Orthorhombic SrMgPCl from first principles

This crystal was built from SrHgPBr (Pmm2; itself a randomly generated crystal) by replacing Br by Cl, then replacing Hg by Mg.

How was it computed?
PBE: plane-wave DFT (our DFT code), gave the structure
B3LYP+D4+SOC: hybrid DFT (our DFT code), at the PBE geometry
SevenNet-0: machine-learned potential, relaxed for itself

Computing times, on virtual CPUs of a shared Intel Xeon (Granite Rapids) server
Method | k-points | One run
PBE (our DFT code) | 7×5×7 | 14 s on 1 CPU
r2SCAN (VASP) | 7×5×7 | not given
B3LYP+D4+SOC (our DFT code) | 4×3×4 | 6.4 min on 1 CPU
SevenNet-0 | n/a | under 1 s on 1 CPU
One run is the wall time to compute the 4-atom cell from scratch, at fixed geometry with those k-points, plus any analysis of its bands, orbitals and charges, which differs between methods.

An atom moved by 1.1 Å as the cell relaxed, so its bonds may not be those that it was built with. A machine-learned potential finds that this structure, once disturbed, distorts and gains at least 161 meV per atom. The relaxed crystal lies within 0.1 Å of the higher symmetry P4/mmm. In a test of crystals so near a higher symmetry, about one in twenty had stopped over 1 meV per atom short of its minimum. The formation energy's elemental references include orthorhombic P.

What does the calculation predict?
Property | PBE | B3LYP+D4+SOC | SevenNet-0
Band gap (eV) | 0.00 | 0.79 | n/a
Formation energy (eV/atom) | −1.209 | n/a | −1.275
Volume per atom (Å³) | 24.74 | n/a | 24.12
Bulk modulus (GPa) | 41 | n/a | 45
Highest TO phonon at Γ (cm⁻¹) | 251 | n/a | 242

It has no band gap in PBE.

What is known of its stability?
At 0 K, PBE finds no imaginary vibration at the zone centre, though SevenNet-0 finds it unstable, with imaginary vibration in a supercell of 32 atoms (down to 69i cm⁻¹).

Where are the atoms?
The crystal is orthorhombic (Pmm2). Its primitive cell in JSON:
{"lattice_angstrom": [[0.0, 0.0, -4.0627], [0.0, 5.9955, 0.0], [4.0624, 0.0, 0.0]], "species": ["P", "Cl", "Sr", "Mg"], "fractional": [[0.0, 0.5, 0.4388], [0.5, 0.0, 0.9405], [0.0, 0.0, 0.4408], [0.5, 0.5, 0.9438]]}